Relaxed structures: amorphous SiO2/HfO2 with an oxide layer of 75% Ta and 25% Nd

Each slab has the added oxide between SiO2 below and HfO2 above. Learned potentials melted, quenched and relaxed it. DFT then relaxed only its middle, for up to 12 steps.

A slab (Hf24Nd2O114Si24Ta6), relaxed in r2SCAN:
170
Lattice="10.5 0 0 0 10.5 0 0 0 30" pbc="T T F"
O 5.556 5.339 5.431
O 2.915 6.08 5.458
O 3.831 10.454 5.471
O 4.749 7.971 5.552
O 6.627 9.704 5.575
O 1.243 9.675 5.706
Si 4.431 6.442 5.937
O 7.293 3.114 5.984
O 9.223 9.119 5.974
Si 5.069 9.499 6.011
O 1.045 4.351 6.092
O 0.517 7.113 6.09
Si 2.395 0.167 6.269
O 1.891 1.73 6.324
Si 1.555 5.878 6.348
O 9.864 2.401 6.395
Si 6.113 4.17 6.43
Si 0.204 8.68 6.482
Si 7.862 9.688 6.652
Si 0.844 2.901 6.829
O 4.822 3.277 6.902
Si 8.362 2.306 6.961
O 8.015 0.734 7.14
O 4.457 6.346 7.551
O 5.171 9.845 7.61
O 6.718 4.893 7.769
O 2.683 10.059 7.756
O 1.917 5.953 7.929
O 7.599 8.615 7.867
O 0.293 8.938 8.089
O 8.348 3.036 8.432
O 0.941 3.118 8.442
Si 4.509 2.993 8.482
Si 3.371 5.82 8.614
Si 4.021 10.445 8.591
O 3.85 1.557 8.681
Si 7.117 3.914 9.012
O 3.652 4.265 9.031
O 5.886 2.936 9.326
Si 7.597 8.53 9.457
Si 0.046 8.401 9.627
O 9.03 7.868 9.806
O 3.597 6.758 9.895
O 6.531 7.441 10.021
O 4.283 9.776 9.989
Si 0.836 3.094 10.091
O 7.359 9.99 10.111
O 0.951 7.203 10.231
O 7.367 4.851 10.362
O 1.385 4.585 10.478
O 0.153 9.659 10.648
O 1.795 1.916 10.767
O 9.906 2.926 10.758
Si 6.773 6.247 11.086
Si 1.145 5.949 11.27
Si 3.883 6.731 11.483
Si 7.257 0.257 11.56
O 7.136 1.824 11.606
Si 4.396 9.729 11.562
O 5.294 5.925 11.708
O 4.064 8.238 12.061
O 3.276 0.159 12.239
Si 2.023 1.243 12.233
O 10.322 5.796 12.204
O 2.515 6.18 12.151
O 7.891 6.669 12.16
Si 10.137 9.793 12.198
O 5.855 10.075 12.206
Nd 8.457 3.474 12.326
O 8.618 10.342 12.362
O 0.716 0.387 12.782
O 10.026 8.306 12.892
Si 9.312 6.827 13.021
O 2.589 2.385 13.229
O 6.825 4.717 14.068
O 9.314 3.481 14.425
O 5.316 7.346 14.391
O 9.027 6.238 14.455
O 5.305 1.484 14.604
O 4.142 4.341 14.686
Nd 4.497 9.534 14.686
Ta 3.642 2.519 14.854
Ta 5.496 5.699 15.107
O 2.919 0.636 15.253
O 2.571 8.421 15.43
Ta 8.276 4.588 15.492
O 1.93 2.808 15.891
O 1.51 5.78 16.197
O 7.427 3.035 16.338
O 7.809 10.474 16.303
Hf 6.272 1.415 16.416
O 6.805 5.755 16.422
O 4.484 2.559 16.761
O 4.201 6.328 16.773
Ta 2.466 7.254 16.776
O 9.2 7.822 16.837
O 5.128 10.127 16.754
Hf 1.808 0.957 16.859
O 9.513 5.1 16.946
O 0.221 10.266 16.879
Hf 0.99 4.076 17.184
Ta 9.049 9.701 17.436
O 0.9 2.201 18.202
O 1.068 7.659 18.225
O 2.776 4.293 18.269
Ta 9.795 6.687 18.256
O 3.469 8.26 18.276
O 3.057 0.77 18.436
O 5.88 1.363 18.592
O 6.076 8.215 18.618
O 5.643 4.696 18.738
Hf 4.466 3.043 18.751
O 0.411 5.101 18.836
Hf 4.843 6.584 18.753
Hf 4.788 9.932 18.805
O 8.557 0.37 18.883
O 9.116 8.451 19.166
O 8.345 6.172 19.447
O 8.378 3.101 19.82
O 3.332 6.377 20.018
Hf 1.757 1.43 20.068
Hf 7.37 1.419 20.07
Hf 7.203 4.599 20.131
Hf 7.378 8.137 20.137
Hf 2.103 8.299 20.096
Hf 1.902 4.804 20.151
O 3.237 2.831 20.274
O 3.629 9.61 20.38
O 0.959 10.02 20.481
O 6.366 9.975 20.474
O 5.93 2.97 20.593
O 6.098 6.54 20.581
O 0.751 3.064 20.673
O 0.856 6.626 20.679
O 1.993 1.258 22.235
O 7.243 1.258 22.233
O 1.995 4.758 22.237
O 7.244 4.76 22.235
O 1.997 8.253 22.24
O 7.245 8.256 22.236
O 4.717 1.266 22.429
O 9.966 1.257 22.427
O 4.715 4.769 22.431
O 9.967 4.761 22.431
O 4.717 8.263 22.431
O 9.969 8.257 22.43
Hf 0.582 3.009 22.718
Hf 5.832 3.017 22.717
Hf 0.586 6.51 22.723
Hf 5.834 6.515 22.719
Hf 0.582 10.009 22.718
Hf 5.832 10.014 22.717
Hf 3.246 1.264 23.819
Hf 8.494 1.257 23.818
Hf 3.246 4.765 23.823
Hf 8.497 4.759 23.82
Hf 3.249 8.262 23.824
Hf 8.498 8.257 23.82
O 1.95 3.014 24.193
O 4.393 3.016 24.243
O 7.2 3.013 24.191
O 9.642 3.006 24.241
O 1.955 6.509 24.198
O 7.205 6.51 24.193
O 9.647 6.51 24.248
O 1.951 10.014 24.193
O 4.393 10.016 24.242
O 7.199 10.012 24.192
O 9.642 10.008 24.242
O 4.398 6.516 24.25

A slab (Hf24Nd2O114Si24Ta6), relaxed in r2SCAN:
170
Lattice="10.5 0 0 0 10.5 0 0 0 29" pbc="T T F"
O 7.792 6.409 5.022
O 9.318 0.576 5.136
O 5.131 6.697 5.13
O 4.4 3.028 5.213
O 6.5 4.325 5.175
O 0.735 9.336 5.16
O 9.634 3.344 5.306
O 1.735 3.892 5.397
O 2.828 7.731 5.419
O 7.236 1.981 5.461
O 10.344 5.91 5.513
Si 6.416 5.857 5.597
Si 8.843 1.992 5.796
Si 5.953 2.95 5.777
O 9.013 8.357 5.776
Si 0.259 4.372 5.917
Si 9.833 9.723 5.872
Si 9.035 6.769 5.978
Si 2.049 9.017 6.017
Si 3.193 3.701 6.126
O 2.794 10.474 6.125
Si 3.943 6.858 6.233
O 3.531 5.275 6.607
O 3.059 2.506 7.248
O 6.294 5.914 7.226
O 9.304 1.963 7.365
O 5.747 2.725 7.366
Si 2.815 0.906 7.477
O 0.318 4.396 7.544
O 4.352 7.884 7.469
O 1.593 8.544 7.5
O 9.842 10.011 7.472
O 8.743 6.346 7.55
Si 10.226 0.905 8.199
O 1.346 0.961 8.168
Si 7.461 5.685 8.328
O 3.918 0.04 8.363
O 7.516 4.09 8.645
Si 4.204 8.945 8.697
Si 6.111 3.25 8.861
Si 0.789 4.873 9.033
O 1.233 6.417 8.956
Si 1.566 7.974 8.992
O 4.804 4.126 9.241
O 2.072 3.948 9.337
O 5.575 8.957 9.517
O 7.316 6.6 9.626
O 3.037 8.293 9.62
O 9.834 1.063 9.745
O 0.51 8.814 9.866
O 6.368 2.208 10.086
Si 3.467 3.94 10.141
O 7.949 9.793 10.194
O 10.261 4.745 10.323
Si 6.498 9.341 10.757
Si 9.029 0.285 10.89
O 3.604 2.527 10.923
O 3.384 5.231 11.125
Si 7.178 6.549 11.232
Si 0.812 9.211 11.415
O 5.999 5.492 11.498
O 5.882 0.112 11.607
Si 6.592 1.607 11.586
O 2.057 10.224 11.559
O 6.673 8.043 11.734
O 8.201 1.351 11.775
O 8.666 6.27 11.839
Si 9.759 5.047 11.858
O 10.003 10.027 11.904
O 0.95 7.855 12.217
Hf 2.72 1.406 12.271
O 8.864 3.831 12.484
Ta 4.432 5.505 12.693
O 6.365 2.449 12.953
O 1.297 2.555 12.965
O 0.463 5.276 12.974
O 3.531 6.983 13.43
O 3.752 3.981 13.493
O 3.754 0.759 13.779
O 6.025 5.734 13.881
Hf 1.328 7.018 13.913
Ta 8.22 2.877 13.993
O 8.721 1.124 14.549
Ta 1.239 3.682 14.487
O 2.068 8.744 14.67
Nd 4.315 9.146 14.767
O 9.92 3.423 14.912
Nd 4.711 2.546 15.058
O 7.003 3.619 15.188
O 1.927 5.428 15.242
O 10.321 7.694 15.197
O 5.778 0.419 15.398
O 2.371 2.741 15.547
Ta 6.346 5.726 15.66
O 6.385 7.604 15.702
Si 9.146 0.605 16.047
O 8.22 5.823 16.029
O 4.536 5.131 16.174
O 0.17 0.194 16.264
O 8.169 9.777 16.314
Hf 8.637 7.701 16.403
Hf 1.177 8.92 16.45
O 3.141 9.272 16.939
Ta 6.532 0.453 17.084
O 8.31 1.626 17.068
Ta 2.778 5.426 17.189
O 1.661 6.998 17.408
O 5.503 1.939 17.624
O 1.326 4.233 17.589
O 10.125 8.303 17.728
O 5.842 9.388 17.795
O 4.034 6.834 18.254
O 7.647 7.316 18.284
O 7.536 4.248 18.359
O 3.838 4.236 18.503
Hf 3.952 9.002 18.785
O 7.502 0.401 19.048
O 3.71 0.417 19.098
Hf 7.686 2.45 19.182
Hf 4.094 2.276 19.393
Hf 0.574 7.353 19.385
Hf 0.703 4.09 19.454
O 9.859 5.692 19.479
Hf 7.771 5.75 19.542
Hf 7.467 9 19.47
O 1.946 5.697 19.735
Hf 4.094 5.768 19.897
O 2.291 8.42 19.903
O 9.414 3.06 19.967
O 5.898 2.785 20.083
O 2.276 2.964 20.071
O 9.314 8.385 20.1
O 5.663 8.486 20.089
O 5.955 5.515 20.225
O 0.584 1.741 21.675
O 4.081 1.742 21.675
O 7.582 1.743 21.677
O 0.584 6.993 21.667
O 4.084 6.994 21.667
O 7.585 6.994 21.669
O 0.584 4.268 21.865
O 4.081 4.268 21.862
O 7.582 4.27 21.865
O 0.583 9.52 21.865
O 4.089 9.521 21.864
O 7.587 9.523 21.861
Hf 2.336 8.405 22.148
Hf 5.837 8.405 22.148
Hf 2.332 3.151 22.157
Hf 5.831 3.154 22.154
Hf 9.332 3.153 22.156
Hf 9.334 8.405 22.151
Hf 0.584 0.488 23.259
Hf 4.086 0.489 23.258
Hf 7.586 0.489 23.258
Hf 0.585 5.741 23.252
Hf 4.083 5.741 23.25
Hf 7.584 5.742 23.252
O 2.332 1.782 23.633
O 5.829 1.786 23.631
O 9.336 1.784 23.631
O 2.332 7.034 23.62
O 5.834 7.037 23.622
O 9.336 7.035 23.624
O 2.334 4.592 23.682
O 5.831 4.596 23.676
O 9.333 4.594 23.68
O 2.337 9.839 23.678
O 5.839 9.842 23.68
O 9.332 9.84 23.683

A slab (Hf24Nd2O114Si24Ta6), relaxed in r2SCAN:
170
Lattice="10.5 0 0 0 10.5 0 0 0 30" pbc="T T F"
O 3.676 7.601 5.37
O 3.082 10.198 5.504
O 5.307 5.463 5.585
O 2.122 2.226 5.666
O 2.661 4.949 5.66
O 0.123 4.007 5.862
O 5.762 9.239 5.877
Si 3.829 6.07 5.967
Si 4.127 9.036 6.049
O 0.396 0.261 6.095
O 7.866 4.524 6.119
O 7.292 7.121 6.11
Si 1.979 0.696 6.242
O 8.884 2.026 6.22
Si 1.704 3.715 6.223
O 8.358 9.813 6.174
Si 9.169 3.607 6.544
Si 6.698 5.622 6.466
Si 7.172 8.71 6.543
Si 9.377 0.523 6.672
O 3.804 6.419 7.55
O 4.008 9.13 7.666
O 2.336 0.606 7.837
O 1.901 3.538 7.826
O 6.119 5.39 8.018
O 9.402 3.874 8.129
O 7.287 8.563 8.177
O 9.405 0.626 8.299
O 8.967 6.445 8.413
Si 4.685 5.792 8.741
Si 3.455 10.267 8.661
Si 9.754 5.168 9.034
O 0.86 5.498 9.086
Si 8.414 7.812 9.087
O 4.608 0.813 9.184
Si 2.035 4.353 9.221
O 3.629 4.685 9.339
O 9.595 8.85 9.468
Si 9.512 10.445 9.729
O 2.774 9.494 9.907
O 4.997 6.664 10.066
O 8.206 0.432 10.53
O 9.205 4.89 10.466
O 7.741 7.386 10.48
O 0.286 0.369 10.633
O 1.663 3.578 10.607
Si 4.701 1.114 10.809
O 6.078 1.825 11.155
O 3.506 2.035 11.366
Si 3.198 9.307 11.459
Si 7.577 1.469 11.607
O 4.549 10.202 11.626
O 8.333 2.872 11.708
Si 4.711 6.773 11.668
Si 2.255 2.875 11.936
O 3.47 7.79 11.878
Si 8.945 4.393 11.965
Si 7.577 7.144 12.059
Si 0.73 0.317 12.181
O 4.343 5.393 12.395
O 6.01 7.395 12.393
O 1.988 9.838 12.387
O 7.972 5.631 12.488
O 1.163 1.831 12.623
O 10.306 4.324 12.764
O 8.373 8.355 12.814
O 7.529 0.511 12.945
O 10.056 10.359 13.19
O 2.642 3.732 13.272
Si 8.53 9.829 13.448
Si 3.938 4.649 13.789
O 8.255 3.183 14.231
O 5.147 3.67 14.244
Nd 0.025 3.276 14.666
O 3.427 5.647 14.972
O 8.293 9.689 15.051
O 6.915 5.485 15.166
Ta 6.81 3.385 15.258
O 10.171 5.396 15.577
O 3.814 0.899 15.89
O 9.576 1.464 15.932
O 6.511 1.673 15.878
Nd 5.845 10.115 16.24
O 5.501 7.38 16.445
O 10.312 8.394 16.474
Ta 9.517 10.283 16.513
O 1.127 10.467 16.561
O 1.448 2.85 16.758
Hf 3.609 6.444 16.835
Ta 6.643 5.937 16.886
Ta 2.5 1.23 17.036
O 7.714 4 16.96
Ta 10.13 6.495 16.965
O 4.972 4.774 17.056
O 3.364 8.542 17.242
O 1.546 6.763 17.267
O 8.255 6.945 17.478
O 7.89 9.826 17.556
Hf 1.409 8.795 17.995
O 5.419 0.046 18.452
O 3.123 2.422 18.548
O 10.12 5.088 18.452
O 10.049 10.165 18.574
O 2.625 10.489 18.631
O 9.876 2.522 18.704
O 6.25 2.613 18.704
Hf 1.18 3.622 18.704
O 2.805 4.935 18.668
O 4.471 6.731 18.776
Hf 8.078 3.504 18.938
O 6.619 5.192 18.93
Hf 4.703 3.893 18.959
O 10.185 7.704 19.058
Ta 8.42 8.733 19.134
O 6.473 8.312 19.169
Hf 4.385 8.85 19.16
O 2.338 8.074 19.666
Hf 6.097 1.111 20.105
Hf 9.98 1.043 20.201
O 8.033 1.892 20.279
O 1.213 2.389 20.318
Hf 9.834 6.064 20.321
Hf 3.017 6.317 20.304
Hf 2.832 1.127 20.357
Hf 6.195 6.608 20.359
O 4.572 2.319 20.549
O 8.188 7.268 20.507
O 8.359 9.935 20.586
O 8.468 4.641 20.663
O 4.676 4.976 20.722
O 1.174 5.199 20.68
O 4.51 10.233 20.747
O 1.129 10.386 20.811
O 4.584 7.642 20.949
O 2.912 0.828 22.393
O 6.412 0.831 22.388
O 9.902 0.83 22.39
O 2.913 6.08 22.398
O 6.416 6.083 22.4
O 9.905 6.081 22.402
O 2.916 3.551 22.587
O 6.413 3.554 22.592
O 9.911 3.554 22.59
O 2.915 8.801 22.589
O 6.417 8.8 22.593
O 9.914 8.801 22.589
Hf 1.164 4.668 22.879
Hf 4.665 4.667 22.88
Hf 8.162 4.671 22.883
Hf 1.163 9.916 22.875
Hf 4.667 9.915 22.873
Hf 8.164 9.917 22.873
Hf 2.914 2.078 23.977
Hf 6.412 2.077 23.976
Hf 9.91 2.08 23.976
Hf 2.915 7.331 23.981
Hf 6.416 7.33 23.986
Hf 9.913 7.331 23.985
O 1.156 0.783 24.346
O 4.666 0.781 24.346
O 8.159 0.784 24.348
O 1.165 3.224 24.399
O 4.661 3.223 24.406
O 8.162 3.226 24.406
O 1.165 6.034 24.353
O 4.664 6.033 24.355
O 8.161 6.034 24.364
O 1.165 8.476 24.404
O 4.665 8.475 24.404
O 8.167 8.479 24.408

A slab (Hf24Nd2O114Si24Ta6), relaxed in r2SCAN:
170
Lattice="10.5 0 0 0 10.5 0 0 0 30" pbc="T T F"
O 2.317 4.683 5.434
O 4.77 3.497 5.627
O 10.159 4.002 5.596
O 4.715 6.122 5.705
O 7.372 3.883 5.986
Si 3.841 4.795 6.026
O 1.594 2.268 6.208
Si 1.159 3.825 6.223
O 6.919 7.622 6.238
O 6.469 1.469 6.46
Si 6.066 3.047 6.51
Si 8.874 3.632 6.548
O 2.811 0.039 6.58
O 8.157 9.908 6.581
Si 5.41 7.195 6.715
O 8.982 2.022 6.841
O 4.389 8.449 6.782
O 9.612 7.793 6.995
Si 7.846 0.887 7.137
Si 8.081 8.376 7.122
Si 2.26 1.358 7.356
Si 3.17 9.232 7.473
O 3.602 4.779 7.625
O 1.856 8.238 7.64
O 1.033 4.197 7.809
O 8.996 4.578 7.87
O 5.712 3.369 8.082
Si 0.318 7.854 8.116
O 3.384 2.216 8.169
O 5.585 6.609 8.229
O 1.217 0.791 8.459
Si 4.162 3.597 8.568
O 7.768 0.681 8.723
Si 10.361 4.846 8.723
O 7.567 8.204 8.681
O 3.718 9.927 8.85
O 0.245 6.421 8.889
O 10.392 9.069 9.092
Si 6.584 7.166 9.401
Si 0.793 10.254 9.628
O 7.41 5.964 10.122
Si 7.485 1.289 10.228
O 4.215 3.826 10.153
O 10.426 4.133 10.159
O 8.348 2.664 10.353
O 1.886 9.316 10.411
Si 3.238 10.199 10.394
O 5.949 1.825 10.569
O 5.903 7.987 10.605
O 0.193 0.702 10.783
O 2.688 1.169 10.788
Si 5.216 3.115 11.233
Si 9.481 3.383 11.237
O 7.899 0.228 11.345
O 4.245 9.718 11.525
Si 7.38 5.367 11.622
Si 1.315 1.655 11.72
O 6.216 4.281 11.738
O 1.931 3.18 11.902
Si 5.261 8.555 11.953
O 8.768 4.6 12.079
O 10.2 2.383 12.278
O 4.398 2.729 12.591
O 4.561 7.305 12.675
O 7.434 6.471 12.811
Nd 9.487 10.409 12.824
O 6.163 9.383 13.046
O 1.422 0.662 13.057
Si 3.01 3.474 13.053
O 3.288 5.05 13.221
O 2.028 7.36 13.266
O 10.024 8.23 13.546
Si 3.431 6.61 13.577
Ta 8.513 5.738 14.298
Si 0.912 7.932 14.27
O 2.428 2.829 14.43
O 10.106 4.882 14.619
Ta 6.159 10.424 14.622
O 8.078 0.221 14.771
O 7.408 4.348 14.753
Hf 2.126 0.742 14.954
O 4.177 0.21 15.1
O 3.779 6.799 15.14
O 1.458 9.244 15.161
O 6.075 1.758 15.499
O 0.267 1.244 15.637
O 0.787 6.981 15.626
O 8.123 6.831 15.756
O 6.203 9.081 15.816
Nd 0.8 3.589 16.095
O 5.21 4.551 16.312
Ta 6.847 3.503 16.436
O 8.636 2.618 16.532
Hf 9.112 0.716 16.606
O 2.66 1.775 16.726
O 9.497 8.947 16.748
Hf 4.525 1.266 16.917
Hf 4.135 6.075 16.892
Ta 0.765 8.283 17.048
Hf 7.499 8.194 17.075
O 2.619 4.733 17.331
O 5.668 7.243 17.692
O 5.982 2.364 17.844
O 2.596 7.547 17.792
O 1.38 9.907 17.754
O 7.587 10.184 17.868
O 7.286 4.457 18.006
O 4.862 10.346 18.192
O 9.769 0.836 18.569
O 0.523 3.725 18.573
O 0.278 7.322 18.691
O 7.822 7.379 18.968
Hf 2.669 4.213 19.22
O 3.938 6.009 19.285
Hf 0.953 0.178 19.527
O 4.347 3.369 19.511
Hf 6.345 3.482 19.526
O 2.825 0.864 19.564
Hf 8.029 0.248 19.723
O 8.361 2.542 19.723
Hf 5.783 7.208 19.69
Ta 2.465 7.345 19.68
Hf 4.518 0.019 20.068
Ta 9.925 3.501 20.06
O 4.042 8.446 20.061
Hf 9.366 7.327 20.16
O 9.418 9.358 20.223
O 6.221 1.476 20.364
O 9.495 5.289 20.402
O 6.362 5.422 20.433
O 1.665 5.647 20.352
O 1.463 8.856 20.431
O 6.464 9.136 20.401
O 0.685 2.055 20.526
O 2.708 0.185 22.046
O 2.702 7.194 22.048
O 7.96 0.178 22.054
O 2.706 3.687 22.05
O 7.957 3.684 22.054
O 7.954 7.183 22.053
O 0.183 0.186 22.241
O 5.434 0.185 22.247
O 0.181 3.687 22.242
O 5.434 3.685 22.248
O 0.178 7.187 22.242
O 5.429 7.185 22.245
Hf 1.299 1.936 22.532
Hf 6.549 1.934 22.54
Hf 1.295 5.439 22.533
Hf 6.546 5.437 22.538
Hf 1.298 8.937 22.53
Hf 6.547 8.935 22.538
Hf 3.962 0.184 23.632
Hf 9.216 0.182 23.634
Hf 3.962 3.684 23.635
Hf 9.214 3.684 23.635
Hf 3.959 7.186 23.633
Hf 9.211 7.185 23.634
O 2.67 1.937 24.003
O 7.923 1.937 24.009
O 2.666 5.441 24.004
O 7.92 5.437 24.008
O 2.669 8.941 24.004
O 7.92 8.934 24.011
O 5.11 1.934 24.06
O 10.363 1.934 24.055
O 5.107 5.436 24.061
O 10.36 5.436 24.057
O 5.109 8.933 24.06
O 10.362 8.935 24.057

A slab (Hf24Nd2O114Si24Ta6), relaxed in r2SCAN:
170
Lattice="10.5 0 0 0 10.5 0 0 0 30" pbc="T T F"
O 1.498 8.148 5.295
O 4.139 8.991 5.424
O 9.318 9.075 5.396
O 3.448 6.298 5.714
O 6.758 9.815 5.664
Si 2.994 7.885 5.897
Si 0.307 8.926 6.086
O 0.81 10.486 6.189
Si 8.231 9.89 6.323
Si 5.265 9.789 6.35
O 5.073 0.924 6.525
O 8.931 0.849 6.714
O 4.364 3.748 6.755
O 0.397 2.699 6.967
Si 3.603 5.219 6.975
Si 0.012 1.104 7.077
Si 4.455 2.186 7.362
O 2.082 4.79 7.406
O 2.825 8.132 7.505
O 10.45 8.149 7.504
O 2.952 1.601 7.56
O 5.263 8.869 7.728
O 8.076 9.159 7.756
Si 1.056 3.74 8.075
O 4.382 6.175 8.083
O 8.307 6.559 8.175
Si 9.045 8.014 8.333
Si 4.171 7.804 8.364
O 0.596 0.721 8.575
O 5.297 2.321 8.761
Si 2.056 1.378 8.893
O 6.665 4.502 8.876
O 10.365 4.466 8.882
O 1.812 2.934 9.289
Si 7.62 5.721 9.423
Si 6.215 3.2 9.719
O 4.011 8.028 9.944
O 9.3 8.348 9.875
O 2.705 0.57 10.104
O 7.411 2.221 10.14
O 6.74 6.751 10.341
Si 10.068 4.31 10.475
O 8.679 5.158 10.537
O 9.802 2.777 10.937
O 5.381 3.746 10.971
O 8.897 0.27 11.068
Si 9.131 9.186 11.236
Si 8.517 1.835 11.254
O 0.776 4.932 11.343
Si 4.056 8.425 11.504
Si 3.194 0.618 11.639
O 4.361 10.008 11.712
Si 6.815 7.275 11.873
O 7.854 8.522 12.012
O 0.038 8.956 11.979
O 3.705 2.03 12.123
O 2.605 8.165 12.201
Si 4.477 3.464 12.268
O 3.33 4.609 12.299
O 5.293 7.723 12.283
Si 1.722 4.562 12.633
O 1.997 0.148 12.68
O 7.932 2.131 12.721
Si 1.396 9.091 12.805
O 7.204 6.159 12.966
O 1.351 3.148 13.235
O 5.421 3.285 13.546
O 1.474 5.786 13.705
O 6.349 0.451 14.274
Ta 6.866 2.176 14.333
O 9.447 6.355 14.342
O 1.023 8.842 14.333
Si 7.897 5.843 14.388
O 7.887 4.267 14.738
Nd 1.96 1.794 14.877
Si 0.392 5.863 14.884
O 0.224 4.312 15.444
Nd 5.36 9.105 15.433
O 3.77 0.433 15.513
O 8.388 1.968 15.556
O 7.151 6.702 15.567
O 3.78 7.407 15.605
O 0.44 0.509 15.875
O 5.732 2.536 16.044
O 0.845 6.913 16.06
Ta 0.473 9.219 16.184
Ta 9.21 3.51 16.253
Ta 4.557 1.486 16.941
Ta 2.675 6.936 16.947
O 2.76 2.426 17.013
O 2.553 5.111 17.072
O 8.548 4.98 17.239
O 9.467 8.946 17.184
O 1.987 8.928 17.279
O 5.629 10.438 17.311
O 5.764 7.879 17.431
Ta 6.945 6.327 17.5
O 5.674 5.064 17.633
O 10.058 2.862 17.783
Hf 2.252 3.737 18.578
O 3.331 7.273 18.744
O 4.624 2.137 18.804
O 7.722 7.66 18.879
Hf 5.882 9.196 19.044
O 7.455 2.708 19.15
O 0.575 4.811 19.219
O 0.496 7.704 19.177
O 0.514 10.297 19.22
O 7.6 10.27 19.216
Hf 9.149 3.964 19.35
O 7.426 5.249 19.334
O 3.952 10.017 19.269
O 3.822 4.613 19.436
Hf 9.329 9.013 19.362
Hf 5.761 3.849 19.532
Hf 2.158 8.994 19.505
O 2.146 2.243 20.036
O 5.611 7.63 20.418
Hf 4.069 1.122 20.607
Hf 7.521 1.248 20.637
O 9.464 2.413 20.608
Hf 0.537 1.143 20.71
Hf 3.849 6.326 20.651
Hf 0.529 6.357 20.697
Hf 7.445 6.658 20.767
O 9.188 7.704 20.943
O 5.705 2.416 21.012
O 2.291 7.687 21.012
O 5.786 10.406 21.023
O 9.242 5.151 21.103
O 9.258 10.41 21.128
O 2.188 5.193 21.229
O 5.699 5.18 21.154
O 2.263 10.421 21.163
O 0.492 1.061 22.802
O 3.978 1.054 22.796
O 7.497 1.056 22.801
O 0.494 6.31 22.796
O 3.994 6.306 22.799
O 7.475 6.309 22.801
O 0.488 3.787 22.999
O 3.987 3.777 22.983
O 7.482 3.783 22.989
O 0.492 9.033 22.988
O 3.991 9.029 22.991
O 7.494 9.033 22.998
Hf 2.24 4.9 23.28
Hf 5.732 4.903 23.284
Hf 9.235 4.898 23.282
Hf 5.74 10.144 23.28
Hf 2.241 10.151 23.282
Hf 9.244 10.152 23.288
Hf 0.489 2.314 24.385
Hf 3.984 2.313 24.377
Hf 7.485 2.317 24.379
Hf 0.492 7.567 24.379
Hf 3.99 7.563 24.383
Hf 7.489 7.562 24.385
O 5.735 1.022 24.744
O 9.238 6.273 24.748
O 2.236 1.022 24.757
O 9.242 1.024 24.759
O 2.242 3.465 24.808
O 5.732 3.463 24.808
O 9.231 3.464 24.807
O 2.242 6.273 24.751
O 5.735 6.271 24.762
O 2.24 8.715 24.809
O 5.739 8.713 24.81
O 9.245 8.713 24.811
